Relaxed crystal structures

Li2Pt3As (R-3m), relaxed in r2SCAN:
{"group": "R-3m", "cell": {"a": 5.414, "c": 11.498}, "sites": [["Li", "6c", 0, 0, 0.3767], ["Pt", "9d", 0.5, 0, 0.5], ["As", "3a", 0, 0, 0]]}

Pt5GaAs (P4/mmm), relaxed in r2SCAN:
{"group": "P4/mmm", "cell": {"a": 3.951, "c": 7.059}, "sites": [["Pt", "1a", 0, 0, 0], ["Pt", "4i", 0, 0.5, 0.2751], ["Ga", "1c", 0.5, 0.5, 0], ["As", "1b", 0, 0, 0.5]]}

Pt3AsTe5 (P31m), relaxed in r2SCAN:
{"group": "P31m", "cell": {"a": 6.944, "c": 5.359}, "sites": [["Pt", "3c", 0.3288, 0, 0], ["As", "1a", 0, 0, 0.2164], ["Te", "2b", "1/3", "2/3", 0.2528], ["Te", "3c", 0.6726, 0, 0.743]]}

Pt4AsTe3 (R-3m), relaxed in r2SCAN:
{"group": "R-3m", "cell": {"a": 7.866, "c": 20.579}, "sites": [["Pt", "18h", 0.8359, 0.1641, 0.0373], ["Pt", "6c", 0, 0, 0.3708], ["As", "6c", 0, 0, 0.0829], ["Te", "18h", 0.5012, 0.4988, 0.098]]}

Pt10As3Te17 (Cm), relaxed in r2SCAN:
{"group": "Cm", "cell": {"a": 6.962, "b": 20.073, "c": 10.711, "beta": 90.05}, "sites": [["Pt", "2a", 0, 0, 0], ["Pt", "4b", 0.008, 0.1978, -0.0007], ["Pt", "4b", 0.0204, 0.4021, 0.0005], ["Te", "2a", 0.3486, 0, 0.126], ["Te", "4b", 0.3426, 0.2007, 0.1259], ["As", "4b", 0.3442, 0.4022, 0.1063], ["As", "2a", 0.6799, 0, 0.8953], ["Te", "4b", 0.679, 0.1974, 0.8733], ["Te", "4b", 0.6761, 0.4009, 0.8732], ["Pt", "2a", 0.013, 0, 0.4965], ["Pt", "4b", 0.0113, 0.2001, 0.4955], ["Pt", "4b", 0.0107, 0.4003, 0.494], ["Te", "2a", 0.3472, 0, 0.6242], ["Te", "4b", 0.345, 0.1994, 0.6223], ["Te", "4b", 0.3434, 0.4004, 0.6244], ["Te", "2a", 0.6816, 0, 0.3643], ["Te", "4b", 0.6787, 0.1995, 0.3664], ["Te", "4b", 0.6751, 0.4001, 0.3665]]}

Pt10As3Te17 (Cm), no spin, relaxed in r2SCAN:
{"group": "Cm", "cell": {"a": 6.955, "b": 20.101, "c": 10.667, "beta": 89.71}, "sites": [["Pt", "2a", 0, 0, 0], ["Pt", "4b", 0.0112, 0.202, 0], ["Pt", "4b", 0.0069, 0.3998, 0.0001], ["Te", "2a", 0.3428, 0, 0.126], ["As", "4b", 0.3385, 0.2016, 0.1081], ["Te", "4b", 0.3386, 0.3986, 0.1249], ["As", "2a", 0.6752, 0, 0.8929], ["Te", "4b", 0.673, 0.1995, 0.8745], ["Te", "4b", 0.677, 0.4006, 0.8732], ["Pt", "2a", 0.0106, 0, 0.4942], ["Pt", "4b", 0.0041, 0.1995, 0.4954], ["Pt", "4b", 0.0082, 0.3996, 0.4941], ["Te", "2a", 0.3447, 0, 0.624], ["Te", "4b", 0.3375, 0.2, 0.6228], ["Te", "4b", 0.3384, 0.4016, 0.6242], ["Te", "2a", 0.6766, 0, 0.3671], ["Te", "4b", 0.672, 0.2019, 0.3634], ["Te", "4b", 0.677, 0.399, 0.3655]]}

Pt10As3Te17 (P1), relaxed in r2SCAN:
{"group": "P1", "cell": {"a": 10.617, "b": 14.498, "c": 5.358, "alpha": 90.04, "beta": 90.67, "gamma": 114.74}, "sites": [["Pt", "1a", 0, 0, 0], ["Pt", "1a", 0.2936, 0.9031, -0.0057], ["Pt", "1a", 0.6034, 0.804, 0.0009], ["Pt", "1a", 0.9, 0.7092, -0.0011], ["Pt", "1a", 0.1982, 0.6044, -0.0042], ["Pt", "1a", 0.4987, 0.5032, -0.0015], ["Pt", "1a", 0.7981, 0.4024, -0.0008], ["Pt", "1a", 0.1004, 0.3, -0.0003], ["Pt", "1a", 0.3928, 0.2005, -0.0041], ["Pt", "1a", 0.6996, 0.1014, 0.0011], ["As", "1a", 0.1668, 0.1684, 0.2135], ["As", "1a", 0.0654, 0.8716, 0.2123], ["As", "1a", 0.8316, 0.8359, 0.7844], ["Te", "1a", 0.4636, 0.0687, 0.2501], ["Te", "1a", 0.7721, 0.9681, 0.2559], ["Te", "1a", 0.3638, 0.772, 0.2519], ["Te", "1a", 0.6716, 0.6739, 0.2562], ["Te", "1a", 0.9666, 0.5713, 0.2515], ["Te", "1a", 0.2664, 0.4698, 0.2499], ["Te", "1a", 0.5643, 0.3684, 0.2509], ["Te", "1a", 0.8688, 0.2691, 0.2536], ["Te", "1a", 0.1267, 0.7388, 0.7411], ["Te", "1a", 0.4325, 0.6377, 0.7451], ["Te", "1a", 0.7301, 0.5365, 0.7449], ["Te", "1a", 0.0299, 0.4364, 0.744], ["Te", "1a", 0.3274, 0.3322, 0.7414], ["Te", "1a", 0.6314, 0.2342, 0.7439], ["Te", "1a", 0.9337, 0.1346, 0.7471], ["Te", "1a", 0.2242, 0.0338, 0.7389], ["Te", "1a", 0.5337, 0.9351, 0.7427]]}

Pt10As3Te17 (P-1), relaxed in r2SCAN:
{"group": "P-1", "cell": {"a": 8.04, "b": 17.509, "c": 10.661, "alpha": 90.36, "beta": 89.92, "gamma": 96.6}, "sites": [["Pt", "1a", 0, 0, 0], ["Pt", "1d", 0.5, 0, 0], ["Pt", "2i", 0.8004, 0.2014, 0.0034], ["Pt", "2i", 0.2998, 0.1989, 0.0032], ["Pt", "2i", 0.6012, 0.4055, 0.0019], ["Pt", "2i", 0.1016, 0.4055, 0.0016], ["As", "2i", 0.2665, 0.0678, 0.1099], ["Te", "2i", 0.7662, 0.0659, 0.126], ["Te", "2i", 0.0686, 0.2691, 0.1306], ["Te", "2i", 0.5655, 0.269, 0.1307], ["As", "2i", 0.8669, 0.468, 0.106], ["As", "2i", 0.3665, 0.4681, 0.1056], ["Te", "2i", 0.6654, 0.6635, 0.1259], ["Te", "2i", 0.1658, 0.664, 0.124], ["Te", "2i", 0.4671, 0.8669, 0.123], ["Te", "2i", 0.9657, 0.8669, 0.1229], ["Pt", "1b", 0, 0, 0.5], ["Pt", "1f", 0.5, 0, 0.5], ["Pt", "2i", 0.8, 0.1998, 0.4968], ["Pt", "2i", 0.3003, 0.201, 0.4983], ["Pt", "2i", 0.6004, 0.4007, 0.5029], ["Pt", "2i", 0.0998, 0.4007, 0.5028], ["Te", "2i", 0.2667, 0.0678, 0.6263], ["Te", "2i", 0.7665, 0.0668, 0.6271], ["Te", "2i", 0.0657, 0.2671, 0.6276], ["Te", "2i", 0.5671, 0.2669, 0.6279], ["Te", "2i", 0.8667, 0.469, 0.6324], ["Te", "2i", 0.3669, 0.4688, 0.6328], ["Te", "2i", 0.6659, 0.6648, 0.6269], ["Te", "2i", 0.1663, 0.6656, 0.6275], ["Te", "2i", 0.4696, 0.8672, 0.6325], ["Te", "2i", 0.9632, 0.8673, 0.6327]]}

Pt10As3Te17 (Pm), no spin, relaxed in r2SCAN:
{"group": "Pm", "cell": {"a": 6.955, "b": 20.09, "c": 10.691, "beta": 89.77}, "sites": [["Pt", "1a", 0.995, 0, 0], ["Pt", "2c", 0.0076, 0.201, 0.0003], ["Pt", "2c", 0.0101, 0.4023, 0.0026], ["Pt", "1b", 0.4904, 0.5, 0.002], ["Pt", "2c", 0.4962, 0.301, 0.0012], ["Pt", "2c", 0.5024, 0.1004, 0.0002], ["Te", "1a", 0.339, 0, 0.1264], ["As", "2c", 0.3339, 0.2027, 0.1082], ["As", "2c", 0.3341, 0.4016, 0.1087], ["Te", "1b", 0.8373, 0.5, 0.1276], ["Te", "2c", 0.8314, 0.3, 0.128], ["Te", "2c", 0.8335, 0.1007, 0.1248], ["As", "1a", 0.6691, 0, 0.8932], ["Te", "2c", 0.6656, 0.1996, 0.8731], ["Te", "2c", 0.6683, 0.4016, 0.8732], ["As", "1b", 0.1715, 0.5, 0.8977], ["Te", "2c", 0.1703, 0.3022, 0.8771], ["Te", "2c", 0.1708, 0.1002, 0.8751], ["Pt", "1a", 0.0055, 0, 0.4969], ["Pt", "2c", 0.0005, 0.2003, 0.4955], ["Pt", "2c", 0.0017, 0.4001, 0.4908], ["Pt", "1b", 0.5027, 0.5, 0.4949], ["Pt", "2c", 0.5003, 0.3007, 0.4965], ["Pt", "2c", 0.5022, 0.1002, 0.4981], ["Te", "1a", 0.3383, 0, 0.6276], ["Te", "2c", 0.3329, 0.2006, 0.6242], ["Te", "2c", 0.3316, 0.4013, 0.6232], ["Te", "1b", 0.8376, 0.5, 0.6214], ["Te", "2c", 0.8343, 0.3012, 0.622], ["Te", "2c", 0.8341, 0.0994, 0.6264], ["Te", "1a", 0.6714, 0, 0.3711], ["Te", "2c", 0.6652, 0.2006, 0.368], ["Te", "2c", 0.6657, 0.4, 0.3652], ["Te", "1b", 0.1728, 0.5, 0.3609], ["Te", "2c", 0.1717, 0.2991, 0.3628], ["Te", "2c", 0.1718, 0.101, 0.3679]]}

Pt10As3Te17 (P-1), no spin, relaxed in r2SCAN:
{"group": "P-1", "cell": {"a": 8.04, "b": 17.514, "c": 12.704, "alpha": 57.32, "beta": 90.06, "gamma": 96.57}, "sites": [["Pt", "1a", 0, 0, 0], ["Pt", "1d", 0.5, 0, 0], ["Pt", "2i", 0.7999, 0.2, 0.0027], ["Pt", "2i", 0.2994, 0.1976, 0.0025], ["Pt", "2i", 0.601, 0.4047, 0.002], ["Pt", "2i", 0.1014, 0.4047, 0.0018], ["As", "2i", 0.2562, 0.0237, 0.1095], ["Te", "2i", 0.754, 0.0154, 0.1261], ["Te", "2i", 0.0559, 0.2169, 0.1294], ["Te", "2i", 0.5529, 0.2168, 0.1295], ["As", "2i", 0.857, 0.4258, 0.1057], ["As", "2i", 0.3566, 0.4259, 0.1056], ["Te", "2i", 0.6533, 0.613, 0.1257], ["Te", "2i", 0.1539, 0.6143, 0.1242], ["Te", "2i", 0.4555, 0.8178, 0.1235], ["Te", "2i", 0.954, 0.8177, 0.1234], ["Pt", "2i", 0.2499, -0.0006, 0.5028], ["Pt", "2i", 0.5505, 0.2004, 0.4979], ["Pt", "2i", 0.0496, 0.2006, 0.4976], ["Pt", "2i", 0.3502, 0.4014, 0.4953], ["Pt", "2i", 0.8502, 0.4004, 0.4966], ["Te", "2i", 0.2042, 0.8148, 0.6312], ["Te", "2i", 0.7042, 0.8161, 0.6284], ["Te", "2i", -0.0003, 0.0156, 0.6297], ["Te", "2i", 0.5086, 0.0153, 0.6301], ["Te", "2i", 0.8038, 0.2154, 0.6258], ["Te", "2i", 0.3047, 0.2177, 0.6236], ["Te", "2i", 0.6038, 0.4151, 0.6264], ["Te", "2i", 0.1045, 0.4159, 0.6257], ["Te", "2i", 0.4034, 0.6137, 0.636], ["Te", "2i", 0.9044, 0.614, 0.6358]]}

Pt10As3Te17 (P-1), relaxed in r2SCAN:
{"group": "P-1", "cell": {"a": 8.04, "b": 17.514, "c": 12.705, "alpha": 57.32, "beta": 90.06, "gamma": 96.57}, "sites": [["Pt", "1a", 0, 0, 0], ["Pt", "1d", 0.5, 0, 0], ["Pt", "2i", 0.7999, 0.2, 0.0027], ["Pt", "2i", 0.2994, 0.1976, 0.0025], ["Pt", "2i", 0.601, 0.4047, 0.002], ["Pt", "2i", 0.1014, 0.4047, 0.0018], ["As", "2i", 0.2563, 0.0238, 0.1095], ["Te", "2i", 0.754, 0.0154, 0.1261], ["Te", "2i", 0.0559, 0.2169, 0.1294], ["Te", "2i", 0.5529, 0.2168, 0.1295], ["As", "2i", 0.857, 0.4258, 0.1057], ["As", "2i", 0.3566, 0.4259, 0.1056], ["Te", "2i", 0.6533, 0.613, 0.1257], ["Te", "2i", 0.1539, 0.6143, 0.1242], ["Te", "2i", 0.4555, 0.8178, 0.1235], ["Te", "2i", 0.954, 0.8177, 0.1234], ["Pt", "2i", 0.2499, -0.0006, 0.5028], ["Pt", "2i", 0.5505, 0.2004, 0.4979], ["Pt", "2i", 0.0496, 0.2006, 0.4976], ["Pt", "2i", 0.3502, 0.4014, 0.4953], ["Pt", "2i", 0.8502, 0.4004, 0.4966], ["Te", "2i", 0.2042, 0.8148, 0.6312], ["Te", "2i", 0.7042, 0.8161, 0.6284], ["Te", "2i", -0.0003, 0.0156, 0.6297], ["Te", "2i", 0.5086, 0.0153, 0.6301], ["Te", "2i", 0.8038, 0.2154, 0.6258], ["Te", "2i", 0.3047, 0.2177, 0.6236], ["Te", "2i", 0.6038, 0.4151, 0.6264], ["Te", "2i", 0.1045, 0.4159, 0.6257], ["Te", "2i", 0.4034, 0.6137, 0.636], ["Te", "2i", 0.9044, 0.614, 0.6358]]}

Pt10As3Te17 (P-1), relaxed in r2SCAN:
{"group": "P-1", "cell": {"a": 8.032, "b": 17.515, "c": 10.68, "alpha": 90.18, "beta": 89.94, "gamma": 96.59}, "sites": [["Pt", "2i", 0.2494, 0.9976, -0.0004], ["Pt", "2i", 0.5544, 0.2001, 0.0013], ["Pt", "2i", 0.0459, 0.2002, 0.0014], ["Pt", "2i", 0.3514, 0.4051, 0.0009], ["Pt", "2i", 0.8515, 0.4054, 0.0007], ["Te", "2i", 0.0167, 0.0669, 0.1256], ["Te", "2i", 0.5163, 0.0669, 0.1256], ["Te", "2i", 0.8169, 0.2684, 0.1277], ["Te", "2i", 0.3175, 0.2703, 0.1316], ["As", "2i", 0.6169, 0.4681, 0.1052], ["As", "2i", 0.1167, 0.4678, 0.1049], ["Te", "2i", 0.4152, 0.665, 0.1247], ["Te", "2i", 0.9167, 0.665, 0.1248], ["As", "2i", 0.2161, 0.8657, 0.1072], ["Te", "2i", 0.7159, 0.8647, 0.1268], ["Pt", "2i", 0.2501, 0.0005, 0.502], ["Pt", "2i", 0.5504, 0.2011, 0.5009], ["Pt", "2i", 0.0502, 0.2011, 0.5009], ["Pt", "2i", 0.3503, 0.4012, 0.5039], ["Pt", "2i", 0.8502, 0.4007, 0.5054], ["Te", "2i", 0.0138, 0.0678, 0.6287], ["Te", "2i", 0.5196, 0.0677, 0.6287], ["Te", "2i", 0.8165, 0.2667, 0.6323], ["Te", "2i", 0.3166, 0.2677, 0.6306], ["Te", "2i", 0.6165, 0.4689, 0.6338], ["Te", "2i", 0.1176, 0.4697, 0.6328], ["Te", "2i", 0.4164, 0.6648, 0.6249], ["Te", "2i", 0.9157, 0.6648, 0.6249], ["Te", "2i", 0.2162, 0.8657, 0.6281], ["Te", "2i", 0.7161, 0.8654, 0.6268]]}
